Relaxed structures from a DFT study of these cases:
- Sn on Zn's site with added H near the interface of amorphous Al2O3 on amorphous InGaZn4O7
- Sn on Zn's site near the interface of amorphous Al2O3 on amorphous InGaZn4O7

They can include metastable forms and reference structures, such as a clean host or a free molecule. Learned potentials proposed many of the starting structures, and made any amorphous part.

A periodic cell (Al52Ga11HIn11O155SnZn43, charge +1), relaxed in r2SCAN:
274
Lattice="11 0 0 0 11 0 0 0 25.5228" pbc="T T T"
O 2.169 0.308 0.021
Al 3.608 1.341 0.047
Zn 3.557 4.385 0.032
Zn 0.535 1.308 0.187
O 5.501 3.874 0.158
O 8.552 7.753 0.198
Al 10.669 4.568 0.34
Zn 2.274 6.94 0.332
Zn 10.517 7.889 0.391
Zn 5.09 8.651 0.392
Ga 6.647 0.504 0.496
In 7.548 5.827 0.639
O 7.004 9.733 0.604
O 3.206 8.828 0.79
Zn 8.609 2.319 1.406
O 2.987 5.595 1.436
O 6.023 7.207 1.455
O 3.943 1.863 1.707
O 10.411 1.56 1.841
O 7.747 4.011 2.037
O 6.865 1.383 2.099
O 10.834 4.468 2.138
O 0.87 7.605 2.075
In 7.748 8.463 2.147
In 5.684 3.207 2.238
Zn 4.447 6.537 2.364
Zn 1.344 5.702 2.551
O 8.742 6.628 2.609
Zn 2.347 8.897 2.603
Zn 10.669 10.909 2.808
Ga 3.042 0.954 3.043
O 1.652 10.684 3.045
O 9.519 9.366 3.062
Zn 0.341 2.78 3.157
O 4.848 4.886 3.288
Zn 10.47 7.66 3.461
In 8.951 4.805 3.598
O 3.797 7.924 3.622
O 6.968 9.589 3.702
Zn 6.288 0.652 3.813
O 2.152 2.419 3.828
O 4.389 10.961 3.825
O 5.458 2.539 4.334
O 1.917 5.468 4.434
Zn 5.259 8.987 4.412
O 10.208 3.409 4.704
In 3.431 3.848 4.657
Ga 8.635 10.053 4.685
O 10.281 0.187 4.824
Zn 5.775 5.728 4.751
O 0.936 8.403 4.799
Zn 2.597 7.285 5.035
O 9.911 6.419 5.105
Zn 1.056 10.361 5.098
O 7.581 4.97 5.245
O 7.662 0.553 5.279
O 6.406 7.356 5.502
Zn 4.237 0.448 5.696
In 0.372 4.837 5.763
Zn 9.442 1.633 5.91
Ga 8.144 6.785 5.903
In 6.426 3.226 6.134
O 4.651 4.726 6.06
O 8.858 8.811 6.127
O 2.402 0.202 6.196
O 5.158 9.717 6.247
In 10.824 7.982 6.532
O 1.853 3.605 6.652
Zn 6.592 0.005 6.824
O 3.227 7.707 6.817
O 5.245 1.539 6.948
Zn 1.534 1.68 6.978
O 8.191 2.507 7.135
Zn 5.219 7.966 7.062
O 0.543 6.186 7.43
Zn 2.788 9.592 7.462
O 10.72 1.527 7.571
O 0.801 9.44 7.556
O 8.601 6.82 7.749
Zn 4.647 5.071 7.969
O 6.196 3.965 8.173
Zn 2.308 6.786 8.239
In 8.316 8.867 8.418
Zn 9.702 2.905 8.543
Ga 1.963 3.834 8.527
O 5.66 6.737 8.491
Zn 4.208 1.225 8.553
Zn 7.285 5.512 8.636
O 7.043 10.475 8.569
Zn 0.12 10.904 8.607
Zn 6.991 2.273 8.771
O 2.527 2.119 8.891
Zn 10.236 5.732 8.937
O 3.86 10.318 8.912
O 3.109 5.13 9.117
O 0.367 4.034 9.388
O 8.748 4.524 9.394
O 9.603 10.092 9.597
O 5.619 1.464 9.941
O 2.378 7.718 9.864
O 8.582 2.042 10.041
Zn 5.63 10.389 10.106
O 7.408 8.164 10.219
Zn 5.474 7.355 10.304
O 1.188 10.981 10.258
O 10.456 7.048 10.351
Ga 8.533 0.297 10.592
In 2.845 9.616 10.694
H 7.324 9.045 10.76
In 2.176 1.7 11.001
Ga 8.411 3.627 11.144
Ga 1.133 7.223 11.096
Zn 3.516 5.129 11.242
O 4.758 8.887 11.229
Zn 10.802 9.967 11.318
Ga 5.384 2.488 11.435
O 6.601 3.879 11.387
Zn 0.449 4.363 11.378
O 7.168 10.394 11.383
O 3.685 3.211 11.521
Sn 8.709 6.915 11.576
O 3.525 0.319 11.808
O 9.654 4.818 11.895
O 5.014 6.189 11.858
O 1.185 8.811 12.022
O 9.631 0.284 12.142
O 0.666 2.591 12.108
O 1.742 5.729 12.054
O 9.402 8.57 12.637
Zn 6.488 5.312 12.792
O 8.448 2.575 12.894
Zn 4.784 7.862 12.973
Ga 10.157 1.868 13.06
Zn 8.079 9.941 13.057
O 5.62 1.622 13.163
Al 4.111 0.519 13.438
Zn 0.064 8.537 13.672
O 8.043 6.147 13.764
Zn 9.708 5.204 13.852
O 3.027 7.51 13.854
Ga 7.104 2.431 14.139
Zn 4.291 3.233 14.095
Al 2.023 6.051 14.055
Zn 1.508 2.673 14.167
O 2.724 4.408 14.244
O 0.229 6.64 14.217
O 6.303 8.247 14.179
O 0.194 1.126 14.316
O 3.14 1.648 14.267
O 6.171 4.077 14.338
O 4.24 9.969 14.338
O 10.58 3.652 14.426
O 7.242 10.611 14.628
O 1.254 9.573 14.837
Al 2.885 8.885 14.942
Al 7.574 7.31 15.037
Al 5.814 9.702 15.246
Al 0.377 10.957 15.537
O 7.789 1.88 15.779
O 9.087 7.801 15.866
Al 8.134 0.18 16.014
O 4.354 5.682 16.021
O 1.811 6.001 15.991
O 9.715 10.405 15.964
Al 5.898 4.762 16.075
Al 0.161 6.707 16.057
O 4.587 3.222 16.159
Al 10.757 3.754 16.151
Al 2.957 4.423 16.158
O 1.495 3.238 16.279
O 6.861 6.348 16.314
O 5.343 0.139 16.554
O 10.086 5.396 16.587
O 3.212 8.395 16.594
O 6.429 8.894 16.723
O 0.92 0.519 17.028
O 7.385 4.125 16.996
Al 9.747 8.957 16.994
Al 4.839 1.761 17.113
O 0.346 8.183 17.082
O 9.85 2.82 17.265
Al 3.523 6.481 17.424
Al 1.615 1.975 17.54
Al 8.499 5.389 17.527
Al 7.954 2.514 17.556
O 7.743 0.031 17.754
Al 6.428 7.46 17.842
Al 1.94 8.644 17.828
O 3.285 1.519 17.946
O 3.068 4.718 17.941
Al 6.088 10.241 17.986
O 6.156 2.315 18.221
O 5.028 6.547 18.459
O 7.786 6.61 18.621
O 2.43 7.193 18.637
O 9.476 9.421 18.689
O 2.212 10.031 18.842
O 1.089 2.917 18.94
O 8.77 1.902 19.14
Al 10.185 3.068 19.116
O 9.163 4.57 19.082
O 5.971 8.82 19.094
O 5.085 0.124 19.331
Al 8.941 0.138 19.267
Al 3.327 0.333 19.259
Al 2.5 4.165 19.488
Al 5.736 3.085 19.732
O 3.933 3.094 20.114
O 6.452 4.676 20.073
O 1.134 5.284 20.072
Al 5.192 5.917 20.101
Al 10.003 8.483 20.078
Al 8.195 5.608 20.163
O 0.729 8.4 20.162
O 10.674 0.246 20.273
Al 2.019 6.952 20.339
Al 1.181 10.132 20.427
O 9.374 6.96 20.499
Al 5.029 8.636 20.584
O 7.747 10.789 20.574
O 3.566 5.573 20.655
O 2.447 0.411 20.801
Al 6.096 0.333 20.859
O 10.518 3.031 20.959
O 3.299 8.335 20.991
O 5.897 2.054 21.163
O 5.845 7.154 21.209
Al 0.562 4.362 21.429
Al 10.735 1.426 21.675
O 9.515 9.173 21.661
O 5.29 9.98 21.675
Al 4.248 2.619 21.855
O 8.349 5.54 22.042
O 2.172 3.754 22.06
O 1.819 6.633 22.151
Al 9.021 7.285 22.209
Al 8.394 10.47 22.242
O 0.951 10.053 22.371
O 9.227 1.115 22.529
Al 3.275 5.33 22.515
Al 2.344 0.307 22.589
O 3.95 1.142 22.793
O 4.701 4.075 22.821
Al 2.959 8.068 22.757
O 6.832 0.309 23.026
O 1.056 1.6 22.95
O 10.779 4.809 22.975
O 7.626 7.927 23.029
Al 5.96 7.218 23.094
O 4.195 6.828 23.182
Al 8.95 4.565 23.339
O 10.419 7.487 23.313
O 7.544 3.37 23.402
Al 10.608 9.308 23.377
Al 5.063 10.565 23.396
O 3.251 9.841 23.508
Al 7.895 1.653 23.55
Al 0.805 6.345 23.662
Al 1.629 3.249 23.778
O 8.959 9.94 23.912
Al 6.031 4.208 23.993
O 2.27 5.087 24.103
O 5.753 8.866 24.114
O 6.512 5.875 24.223
O 1.918 7.867 24.234
Al 7.691 8.887 24.568
O 3.001 2.727 24.771
Al 2.114 9.566 25.022
O 5.039 0.403 25.101
O 0.375 3.143 25.112
O 9.062 4.733 25.125
O 0.287 9.549 25.099
O 8.03 1.471 25.277
O 0.342 6.131 25.439

A periodic cell (Al52Ga11HIn11O155SnZn43, charge +2, net moment 1 μB), relaxed in r2SCAN:
274
Lattice="11 0 0 0 11 0 0 0 25.5228" pbc="T T T"
O 2.178 0.306 0.014
Al 3.617 1.338 0.044
Zn 3.57 4.381 0.033
Zn 0.547 1.307 0.195
O 5.51 3.871 0.151
O 8.561 7.755 0.195
Al 10.676 4.566 0.335
Zn 2.285 6.932 0.323
Zn 10.523 7.889 0.394
Zn 5.098 8.642 0.388
Ga 6.644 0.495 0.506
In 7.557 5.824 0.64
O 7.005 9.725 0.606
O 3.211 8.822 0.78
Zn 8.619 2.305 1.398
O 2.996 5.592 1.435
O 6.027 7.204 1.452
O 3.966 1.85 1.706
O 10.418 1.545 1.839
O 7.751 3.992 2.029
O 6.878 1.363 2.116
O 10.841 4.459 2.134
O 0.872 7.601 2.077
In 5.701 3.186 2.237
In 7.748 8.459 2.154
Zn 4.46 6.524 2.365
Zn 1.348 5.694 2.544
O 8.726 6.612 2.6
Zn 2.357 8.883 2.592
Zn 10.662 10.897 2.807
Ga 3.069 0.948 3.047
O 1.671 10.683 3.025
O 9.525 9.349 3.074
Zn 0.348 2.768 3.157
O 4.865 4.861 3.285
Zn 10.478 7.646 3.462
In 8.959 4.787 3.585
O 3.813 7.921 3.619
O 6.979 9.59 3.723
Zn 6.339 0.633 3.845
O 2.164 2.406 3.831
O 4.409 10.962 3.859
O 5.473 2.503 4.374
O 1.924 5.462 4.432
Zn 5.248 9.015 4.416
In 3.433 3.854 4.642
O 10.205 3.379 4.704
Zn 5.796 5.723 4.735
Ga 8.658 10.013 4.717
O 10.305 0.16 4.843
O 0.976 8.43 4.805
Zn 2.61 7.272 5.024
Zn 1.127 10.395 5.029
O 9.938 6.418 5.084
O 7.596 4.967 5.245
O 7.687 0.494 5.373
O 6.419 7.348 5.5
Zn 4.305 0.515 5.717
In 0.361 4.842 5.751
Zn 9.444 1.621 5.909
Ga 8.175 6.798 5.883
In 6.448 3.24 6.132
O 4.663 4.719 6.056
O 8.865 8.745 6.142
O 2.442 0.227 6.194
O 5.146 9.721 6.29
In 10.857 8.032 6.523
O 1.828 3.597 6.664
O 3.26 7.679 6.809
Zn 6.645 10.882 6.918
O 5.369 1.494 7.045
Zn 1.501 1.675 6.959
Zn 5.242 7.927 7.027
O 8.215 2.54 7.158
O 0.539 6.209 7.44
Zn 2.87 9.595 7.382
O 10.71 1.474 7.612
O 0.902 9.352 7.677
O 8.611 6.71 7.758
Zn 4.621 5.105 7.946
O 6.154 3.966 8.196
Zn 2.282 6.835 8.232
Zn 9.686 2.885 8.548
Ga 1.932 3.855 8.519
O 5.678 6.762 8.516
Zn 4.186 1.272 8.556
Zn 7.262 5.482 8.642
In 8.322 8.615 8.649
Zn 0.132 10.839 8.593
Zn 6.938 2.266 8.727
O 7.087 10.277 8.703
O 2.525 2.155 8.926
Zn 10.206 5.721 8.877
O 3.844 10.358 8.902
O 3.088 5.145 9.121
O 0.327 4.043 9.392
O 8.72 4.518 9.475
O 9.625 9.981 9.659
O 2.458 7.706 9.898
O 5.642 1.412 9.981
O 8.509 1.992 10.035
Zn 5.565 10.357 10.032
O 1.166 0.025 10.277
Zn 5.469 7.328 10.325
O 10.488 7.02 10.383
Ga 8.506 0.225 10.488
O 7.569 7.622 10.49
In 2.838 9.653 10.657
In 2.145 1.744 11.011
Ga 8.337 3.609 11.128
Ga 1.192 7.245 11.097
Zn 3.477 5.13 11.188
O 4.788 8.908 11.199
H 7.265 9.28 11.171
Ga 5.353 2.487 11.427
O 6.542 3.915 11.388
Zn 0.357 4.421 11.354
Zn 10.834 10.059 11.365
O 7.199 10.23 11.435
O 3.669 3.223 11.549
Sn 8.957 6.977 11.743
O 3.498 0.335 11.807
O 9.521 4.974 11.918
O 4.943 6.213 11.882
O 1.198 8.842 12.007
O 9.546 0.326 12.126
O 0.593 2.655 12.085
O 1.703 5.725 12.053
O 9.484 8.646 12.71
Zn 6.332 5.292 12.817
O 8.421 2.64 12.87
Zn 4.742 7.912 12.967
Ga 10.126 1.919 13.065
O 5.613 1.626 13.161
Zn 8.256 10.085 13.165
Al 4.088 0.519 13.435
O 7.999 6.311 13.54
Zn 0.185 8.562 13.698
O 2.978 7.526 13.843
Zn 9.616 5.195 13.929
Al 1.991 6.043 14.028
Ga 7.085 2.44 14.143
Zn 4.271 3.229 14.103
Zn 1.501 2.665 14.162
O 2.702 4.4 14.221
O 0.167 6.638 14.158
O 6.263 8.295 14.162
O 0.193 1.1 14.251
O 3.124 1.644 14.272
O 6.189 4.1 14.348
O 4.229 9.976 14.34
O 10.493 3.622 14.413
O 7.238 10.655 14.628
O 1.287 9.612 14.87
Al 7.537 7.381 15.002
Al 2.898 8.883 14.968
Al 5.81 9.737 15.249
Al 0.365 10.984 15.534
O 7.796 1.908 15.765
O 9.092 7.805 15.798
O 1.741 5.984 15.927
O 9.698 10.406 15.926
Al 8.13 0.209 16.029
O 4.32 5.69 15.998
Al 0.111 6.719 16.013
O 4.588 3.227 16.141
Al 10.735 3.74 16.14
Al 2.915 4.449 16.139
Al 5.873 4.773 16.085
O 1.471 3.236 16.247
O 6.847 6.352 16.224
O 5.348 0.14 16.547
O 10.036 5.39 16.508
O 3.211 8.365 16.606
O 6.49 8.91 16.698
O 0.863 0.565 17.026
O 7.361 4.139 17.002
Al 9.729 8.958 16.971
Al 4.833 1.767 17.11
O 0.328 8.176 17.055
O 9.825 2.833 17.264
Al 3.543 6.487 17.436
Al 1.612 1.991 17.539
Al 8.507 5.369 17.529
Al 7.937 2.525 17.572
O 7.743 0.069 17.754
Al 6.434 7.469 17.817
Al 1.918 8.626 17.84
O 3.277 1.513 17.925
O 3.041 4.728 17.913
Al 6.098 10.257 17.996
O 6.146 2.324 18.212
O 5.057 6.514 18.427
O 7.797 6.618 18.568
O 2.433 7.179 18.634
O 9.464 9.433 18.661
O 2.204 10.04 18.809
O 1.084 2.94 18.921
Al 10.187 3.075 19.124
O 9.176 4.588 19.071
O 5.938 8.811 19.055
Al 3.33 0.329 19.249
O 8.76 1.923 19.15
O 5.092 0.132 19.328
Al 8.949 0.157 19.276
Al 2.504 4.184 19.484
Al 5.736 3.092 19.731
O 3.933 3.104 20.091
O 6.466 4.683 20.055
O 1.131 5.287 20.071
Al 5.201 5.919 20.094
O 0.723 8.407 20.117
Al 9.993 8.5 20.059
Al 8.195 5.617 20.157
O 10.668 0.255 20.256
Al 2.016 6.953 20.34
Al 1.177 10.137 20.414
O 9.344 6.986 20.474
O 3.57 5.577 20.634
Al 5.022 8.641 20.574
O 7.742 10.785 20.56
O 2.445 0.411 20.782
Al 6.099 0.345 20.887
O 10.529 3.032 20.954
O 3.291 8.338 20.974
O 5.891 2.068 21.157
O 5.853 7.162 21.187
Al 0.575 4.359 21.432
O 9.521 9.183 21.646
Al 10.737 1.426 21.676
O 5.284 9.977 21.666
Al 4.232 2.632 21.846
O 8.37 5.54 22.027
O 2.192 3.749 22.05
O 1.824 6.633 22.143
Al 9.025 7.289 22.198
Al 8.394 10.469 22.234
O 0.95 10.055 22.349
O 9.225 1.115 22.518
Al 3.286 5.335 22.512
Al 2.346 0.308 22.577
Al 2.961 8.073 22.749
O 3.951 1.143 22.774
O 4.709 4.085 22.807
O 1.062 1.602 22.939
O 6.826 0.318 22.989
O 10.791 4.806 22.972
O 7.631 7.931 23.016
Al 5.968 7.222 23.088
O 4.203 6.836 23.16
Al 8.957 4.567 23.335
O 10.428 7.489 23.293
O 7.551 3.373 23.392
Al 10.612 9.31 23.371
Al 5.061 10.56 23.393
Al 7.892 1.654 23.544
O 3.25 9.842 23.496
Al 0.81 6.347 23.659
Al 1.639 3.249 23.779
O 8.957 9.942 23.902
Al 6.037 4.21 23.987
O 2.281 5.087 24.095
O 5.759 8.868 24.107
O 6.519 5.877 24.212
O 1.925 7.865 24.226
Al 7.699 8.883 24.567
O 3.013 2.725 24.766
Al 2.118 9.564 25.018
O 5.047 0.402 25.09
O 0.386 3.14 25.11
O 9.07 4.733 25.118
O 0.293 9.547 25.087
O 8.015 1.466 25.271
O 0.349 6.131 25.434

A periodic cell (Al52Ga11HIn11O155SnZn43, charge +3), relaxed in r2SCAN:
274
Lattice="11 0 0 0 11 0 0 0 25.5228" pbc="T T T"
O 2.201 0.312 0.043
Al 3.638 1.35 0.032
Zn 3.591 4.367 0.048
Zn 0.566 1.317 0.186
O 5.541 3.899 0.159
O 8.575 7.751 0.207
Al 10.696 4.583 0.349
Zn 2.355 6.891 0.26
Zn 10.549 7.901 0.42
Zn 5.11 8.657 0.391
Ga 6.668 0.508 0.5
In 7.557 5.83 0.627
O 7.019 9.736 0.611
O 3.222 8.806 0.781
Zn 8.636 2.344 1.377
O 3.013 5.59 1.449
O 6.043 7.209 1.45
O 3.975 1.91 1.685
O 10.432 1.584 1.835
O 7.776 4.024 2.045
O 6.894 1.393 2.107
O 0.853 7.627 2.106
In 5.727 3.215 2.241
O 10.851 4.492 2.152
In 7.754 8.467 2.154
Zn 4.475 6.536 2.362
Zn 1.356 5.742 2.543
Zn 2.352 8.883 2.581
O 8.751 6.662 2.668
Zn 10.669 10.926 2.775
Ga 3.06 0.98 2.992
O 9.533 9.388 3.045
O 1.674 10.702 3.007
Zn 0.353 2.802 3.16
O 4.923 4.902 3.311
Zn 10.473 7.674 3.495
In 8.97 4.823 3.614
O 3.804 7.918 3.614
O 6.965 9.585 3.727
O 4.406 0 3.793
Zn 6.343 0.623 3.803
O 2.178 2.433 3.819
O 5.463 2.512 4.383
O 1.954 5.492 4.437
Zn 5.208 9.036 4.392
In 3.458 3.889 4.597
O 10.226 3.41 4.723
Ga 8.685 10.026 4.682
O 10.321 0.196 4.827
Zn 5.791 5.803 4.801
O 1.014 8.458 4.842
Zn 1.143 10.427 4.995
O 9.983 6.405 5.122
Zn 2.658 7.298 5.076
O 7.694 0.496 5.34
O 7.601 5.024 5.264
Zn 4.276 0.624 5.633
O 6.43 7.401 5.61
In 0.397 4.879 5.753
Zn 9.447 1.629 5.9
Ga 8.205 6.865 5.91
O 8.944 8.73 6.03
In 6.453 3.28 6.123
O 4.649 4.728 6.057
O 2.432 0.264 6.195
O 4.95 9.773 6.205
In 10.89 8.055 6.554
O 1.8 3.606 6.683
Zn 6.582 10.825 6.774
O 3.315 7.671 6.865
O 5.389 1.485 7.026
Zn 1.47 1.688 6.963
O 8.225 2.554 7.139
Zn 5.359 8.102 7.171
Zn 2.942 9.619 7.319
O 0.582 6.229 7.476
O 10.693 1.456 7.624
O 8.68 6.772 7.791
O 0.948 9.319 7.774
Zn 4.636 5.179 7.931
O 6.187 4.04 8.165
Zn 2.317 6.892 8.293
O 6.753 9.659 8.302
Zn 4.172 1.296 8.51
Ga 1.952 3.866 8.524
Zn 9.704 2.873 8.556
O 5.655 6.78 8.588
Zn 0.092 10.818 8.604
Zn 6.975 2.36 8.71
Zn 7.291 5.544 8.7
O 2.516 2.147 8.92
Zn 10.238 5.719 8.887
In 8.329 8.535 8.897
O 3.888 10.346 8.948
O 3.102 5.15 9.134
O 0.351 4.04 9.405
O 8.756 4.502 9.454
O 9.498 10.084 9.674
Zn 5.718 10.426 9.765
O 5.661 1.462 9.879
O 8.529 2.005 10.046
O 2.559 7.692 10.014
O 1.144 0.018 10.284
O 10.505 7.033 10.405
Zn 5.528 7.221 10.426
O 7.589 7.267 10.482
Ga 8.476 0.31 10.72
In 2.823 9.676 10.654
In 2.14 1.732 11.01
Ga 8.357 3.604 11.118
Ga 1.206 7.255 11.144
Zn 3.457 5.082 11.188
O 7.031 10.335 11.272
Ga 5.368 2.443 11.4
O 6.552 3.885 11.356
Zn 0.369 4.383 11.365
O 4.807 8.793 11.421
Zn 10.803 10.094 11.399
O 3.679 3.177 11.521
H 5.527 9.4 11.687
O 3.505 0.301 11.805
Sn 9 6.91 11.801
O 9.542 4.934 11.936
O 4.931 6.124 11.946
O 1.151 8.859 12.027
O 0.589 2.621 12.093
O 1.692 5.704 12.057
O 9.545 0.3 12.233
O 9.371 8.636 12.7
Zn 6.37 5.201 12.821
O 8.42 2.638 12.87
Zn 7.827 9.818 13.012
O 5.609 1.595 13.129
Ga 10.122 1.908 13.122
Zn 4.716 7.636 13.201
Al 4.089 0.496 13.438
O 7.992 6.26 13.564
Zn 0.075 8.594 13.708
O 2.915 7.486 13.869
Zn 9.565 5.124 13.977
Al 1.915 5.998 14.025
Ga 7.079 2.379 14.132
Zn 4.272 3.216 14.125
O 0.099 6.642 14.108
O 6.331 8.328 14.095
Zn 1.518 2.634 14.178
O 2.686 4.374 14.208
O 0.228 1.093 14.276
O 3.147 1.624 14.283
O 4.212 9.942 14.347
O 10.493 3.585 14.424
O 6.179 4.046 14.357
O 7.189 10.674 14.594
O 1.244 9.588 14.868
Al 7.551 7.365 15.016
Al 2.85 8.869 14.973
Al 5.785 9.762 15.274
Al 0.349 10.968 15.553
O 7.812 1.89 15.754
O 9.119 7.768 15.8
O 1.642 5.925 15.884
O 9.686 10.373 15.915
Al 8.125 0.181 15.992
O 4.282 5.684 15.98
Al 0.035 6.727 15.983
Al 2.879 4.449 16.137
Al 5.852 4.756 16.093
O 4.581 3.225 16.16
Al 10.751 3.728 16.152
O 6.771 6.359 16.185
O 1.476 3.201 16.254
O 10.007 5.364 16.486
O 5.332 0.125 16.559
O 3.188 8.339 16.6
O 6.513 8.898 16.669
O 7.359 4.133 17.001
Al 9.726 8.947 16.985
O 0.841 0.54 17.05
Al 4.826 1.761 17.124
O 0.318 8.155 17.061
O 9.822 2.838 17.276
Al 3.559 6.475 17.454
Al 1.607 1.962 17.556
Al 7.935 2.498 17.563
Al 8.539 5.309 17.566
O 7.747 0.068 17.733
Al 6.44 7.446 17.798
O 3.274 1.496 17.935
O 3.02 4.734 17.906
Al 1.905 8.606 17.853
Al 6.111 10.253 18.003
O 6.148 2.314 18.212
O 5.075 6.48 18.421
O 7.813 6.598 18.532
O 2.447 7.17 18.643
O 9.459 9.432 18.665
O 2.214 10.025 18.811
O 1.085 2.932 18.925
O 5.933 8.791 19.03
Al 10.19 3.058 19.141
O 9.194 4.579 19.105
O 8.757 1.916 19.153
O 5.105 0.119 19.336
Al 8.954 0.153 19.277
Al 3.341 0.308 19.255
Al 2.502 4.179 19.481
Al 5.748 3.092 19.732
O 3.943 3.115 20.088
O 6.481 4.684 20.062
O 1.138 5.282 20.079
Al 5.21 5.914 20.103
O 0.726 8.4 20.109
Al 9.996 8.505 20.065
Al 8.197 5.618 20.169
O 10.677 0.251 20.255
Al 2.027 6.945 20.347
Al 1.185 10.131 20.416
O 9.318 7.004 20.469
O 3.577 5.584 20.639
Al 5.03 8.643 20.567
O 7.747 10.775 20.559
O 2.451 0.408 20.782
Al 6.11 0.346 20.899
O 10.542 3.022 20.966
O 3.298 8.344 20.973
O 5.897 2.071 21.158
O 5.864 7.166 21.183
Al 0.585 4.353 21.44
Al 10.751 1.415 21.684
O 9.537 9.187 21.654
O 5.295 9.971 21.669
Al 4.238 2.64 21.847
O 8.392 5.544 22.037
O 2.206 3.753 22.062
O 1.832 6.636 22.148
Al 9.031 7.296 22.201
Al 8.402 10.465 22.237
O 0.962 10.054 22.349
O 9.234 1.111 22.517
Al 3.298 5.344 22.518
Al 2.359 0.31 22.577
Al 2.966 8.086 22.746
O 3.963 1.146 22.771
O 4.723 4.094 22.806
O 6.834 0.324 22.985
O 1.073 1.601 22.953
O 10.81 4.803 22.985
O 7.638 7.944 23.017
Al 5.976 7.237 23.086
O 4.211 6.852 23.163
Al 8.976 4.569 23.345
O 10.432 7.492 23.297
O 7.566 3.381 23.395
Al 10.622 9.314 23.379
Al 5.073 10.563 23.395
Al 7.904 1.66 23.537
O 3.26 9.852 23.504
Al 0.812 6.356 23.66
Al 1.649 3.259 23.784
O 8.968 9.945 23.91
Al 6.053 4.221 23.98
O 2.304 5.105 24.11
O 5.772 8.878 24.114
O 6.532 5.889 24.205
O 1.928 7.879 24.221
Al 7.714 8.885 24.575
O 3.036 2.732 24.748
Al 2.13 9.569 25.028
O 5.066 0.411 25.093
O 0.412 3.157 25.128
O 9.086 4.736 25.132
O 0.305 9.561 25.096
O 8.037 1.478 25.266
O 0.372 6.145 25.444
